Relaxed crystal structures

Rb3Te2S (P-62m), relaxed in r2SCAN+rVV10:
{"group": "P-62m", "cell": {"a": 9.475, "c": 6.499}, "sites": [["Rb", "3f", 0.2864, 0, 0], ["Rb", "3g", 0.6694, 0, 0.5], ["Te", "4h", "1/3", "2/3", 0.215], ["S", "2e", 0, 0, 0.3356]]}

Rb2TeS4 (C2/m), relaxed in r2SCAN+rVV10:
{"group": "C2/m", "cell": {"a": 10.8, "b": 8.146, "c": 4.997, "beta": 113.5}, "sites": [["Rb", "4i", 0.3228, 0, 0.6883], ["Te", "2a", 0, 0, 0], ["S", "8j", 0.0732, 0.2376, 0.7118]]}

Rb2TeS4 (C2), relaxed in r2SCAN+rVV10:
{"group": "C2", "cell": {"a": 11.447, "b": 4.777, "c": 8.524, "beta": 93.01}, "sites": [["Rb", "4c", 0.3475, 0.906, 0.3036], ["Te", "2a", 0, -0.0732, 0], ["S", "4c", 0.1522, 0.2565, 0.0876], ["S", "4c", 0.1395, 0.4059, 0.3118]]}

RbKS2 (P-62m), relaxed in r2SCAN+rVV10:
{"group": "P-62m", "cell": {"a": 8.587, "c": 5.986}, "sites": [["K", "3f", 0.3058, 0, 0], ["Rb", "3g", 0.6373, 0, 0.5], ["S", "4h", "1/3", "2/3", 0.1777], ["S", "2e", 0, 0, 0.3219]]}

Rb2Mg2S3 (C2/m), relaxed in r2SCAN+rVV10:
{"group": "C2/m", "cell": {"a": 13.656, "b": 4.108, "c": 8.117, "beta": 123.34}, "sites": [["Rb", "4i", 0.4353, 0, 0.6491], ["Mg", "4i", 0.1921, 0, 0.071], ["S", "2a", 0, 0, 0], ["S", "4i", 0.1923, 0, 0.7621]]}
